Relaxed point defects in NbRu15Ti16 (Fm-3m)

Each is one defect in a periodic cell, named by the atoms that it adds and removes. Nearby atoms may have rearranged, and its site needn't be the most stable one. Unless it was free, the lattice is the bulk crystal's, which may come from another functional.

Ru in place of one Nb atom (NbRu31Ti32), relaxed in r2SCAN:
64
Lattice="6.1326 -6.1326 -6.1326 6.1326 6.1326 -6.1326 6.1326 6.1326 6.1326" pbc="T T T"
Ti 9.202 0.004 -9.199
Ru 7.67 1.535 -7.664
Ru 10.727 1.535 -7.655
Ti 6.138 0.003 -6.13
Ti 9.201 0.003 -6.13
Ti 6.138 3.068 -6.13
Ti 9.201 3.068 -6.13
Ti 12.271 3.067 -6.13
Ru 7.67 -1.496 -4.598
Ru 4.603 1.535 -4.598
Ru 7.67 1.535 -4.598
Ru 10.736 1.535 -4.598
Ru 7.67 4.567 -4.598
Ru 10.745 4.592 -4.598
Ru 13.802 4.602 -4.598
Ti 3.069 -3.066 -3.067
Ti 6.128 -3.056 -3.057
Ti 3.068 0.004 -3.066
Ti 6.138 0.003 -3.067
Ti 9.201 0.003 -3.067
Ti 3.068 3.067 -3.066
Ti 6.138 3.068 -3.067
Ti 9.201 3.068 -3.067
Ti 12.271 3.067 -3.066
Ti 6.129 6.127 -3.057
Ti 9.211 6.127 -3.057
Ti 12.27 6.136 -3.067
Ru 4.603 -1.531 -1.532
Ru 7.67 -1.522 -1.522
Ru 4.613 1.535 -1.541
Ru 7.67 1.535 -1.532
Ru 10.727 1.535 -1.541
Ru 4.603 4.602 -1.532
Ru 7.67 4.592 -1.522
Ru 10.736 4.602 -1.532
Ru 13.802 4.611 -1.541
Ru 7.67 7.668 -1.497
Ru 10.745 7.668 -1.522
Ti 3.078 -0.006 -0.007
Ti 6.137 0.004 0.003
Ti 9.202 0.004 0.003
Ti 3.078 3.077 -0.007
Ti 6.137 3.067 0.003
Ti 9.202 3.067 0.003
Ti 12.261 3.076 -0.006
Ti 6.138 6.136 0.002
Ti 9.201 6.136 0.002
Ti 9.201 9.199 0.002
Nb 1.538 1.536 1.535
Ru 4.638 1.535 1.535
Ru 7.67 1.535 1.535
Ru 10.701 1.535 1.535
Ru 4.613 4.611 1.535
Ru 7.67 4.602 1.535
Ru 10.727 4.611 1.535
Ru 7.67 7.668 1.535
Ru 10.727 10.725 1.535
Ti 3.078 3.077 3.076
Ti 6.137 3.067 3.066
Ti 6.138 6.136 3.067
Ru 4.603 4.602 4.601
Ru 7.67 4.592 4.592
Ru 7.67 7.668 4.566
Ti 6.129 6.127 6.127
